Relaxed point defects in BaRuO3 (P63/mmc)

Each is one defect in a periodic cell, named by the atoms that it adds and removes. Nearby atoms may have rearranged, and its site needn't be the most stable one. Unless it was free, the lattice is the bulk crystal's, which may come from another functional.

One O vacancy (Ba18O53Ru18, net moment 36 μB), relaxed in r2SCAN:
89
Lattice="-8.6166 -4.9748 0 8.6166 -4.9748 0 0 0 14.1237" pbc="T T T"
Ru -2.871 -4.998 0.018
Ru -0.001 -0.023 0.018
O -2.848 -6.658 1.098
O 2.872 -6.607 1.087
O 1.456 -4.176 1.127
O 4.289 -4.176 1.127
O -0.024 -1.683 1.098
O -7.188 -4.247 1.219
O -4.301 -4.247 1.219
O -1.452 -4.196 1.16
O 7.197 -4.196 1.16
Ba 2.872 -1.72 1.218
Ba 0.038 -6.664 1.281
Ba -2.91 -1.689 1.281
Ru 0.004 -3.329 2.207
Ru 5.741 -3.329 2.207
Ru -5.744 -3.43 2.328
O -4.186 -7.512 3.531
O -1.565 -7.55 3.531
O 1.54 -7.54 3.531
Ba -2.807 -5.003 3.531
Ba 2.872 -5.006 3.531
Ba 8.551 -5.003 3.531
O 0.021 -4.837 3.531
O 5.724 -4.837 3.531
O -4.412 -2.565 3.531
O -1.307 -2.575 3.531
O 1.313 -2.537 3.531
Ru -5.744 -3.43 4.734
Ru 0.004 -3.329 4.854
Ru 5.741 -3.329 4.854
Ba 0.038 -6.664 5.781
O -7.188 -4.247 5.843
O -4.301 -4.247 5.843
Ba -2.91 -1.689 5.781
Ba 2.872 -1.72 5.844
O -1.452 -4.196 5.902
O 1.456 -4.176 5.934
O 4.289 -4.176 5.934
O 7.197 -4.196 5.902
O -2.848 -6.658 5.963
O 2.872 -6.607 5.975
O -0.024 -1.683 5.963
Ru -2.871 -4.998 7.044
Ru -0.001 -0.023 7.044
Ru 2.872 -4.994 7.068
O 0.022 -8.3 8.14
O -2.894 -3.326 8.14
O -7.198 -5.781 8.189
O -4.29 -5.781 8.189
O -1.454 -5.778 8.207
O 1.461 -5.775 8.218
O 4.283 -5.775 8.218
O 7.199 -5.778 8.207
O 2.872 -3.301 8.187
Ba -5.744 -3.319 8.31
Ba -0.009 -3.325 8.347
Ba 5.753 -3.325 8.347
Ru -5.744 -6.628 9.265
Ru -0.005 -6.641 9.267
Ru -2.867 -1.667 9.267
O -4.44 -7.383 10.593
O -1.31 -7.409 10.593
O 1.299 -7.399 10.593
O -5.744 -5.113 10.593
O -0.008 -5.139 10.593
O 5.752 -5.139 10.593
Ba -8.608 -4.976 10.593
Ba -2.881 -4.976 10.593
Ba 2.872 -4.978 10.593
O -4.171 -2.425 10.593
O -1.562 -2.435 10.593
O 1.567 -2.409 10.593
Ru -5.744 -6.628 11.92
Ru -0.005 -6.641 11.918
Ru -2.867 -1.667 11.918
Ba -0.009 -3.325 12.839
Ba 5.753 -3.325 12.839
Ba -5.744 -3.319 12.876
O 0.022 -8.3 13.045
O -7.198 -5.781 12.997
O -4.29 -5.781 12.997
O -1.454 -5.778 12.978
O 1.461 -5.775 12.967
O 4.283 -5.775 12.967
O 7.199 -5.778 12.978
O -2.894 -3.326 13.045
O 2.872 -3.301 12.998
Ru 2.872 -4.994 14.117
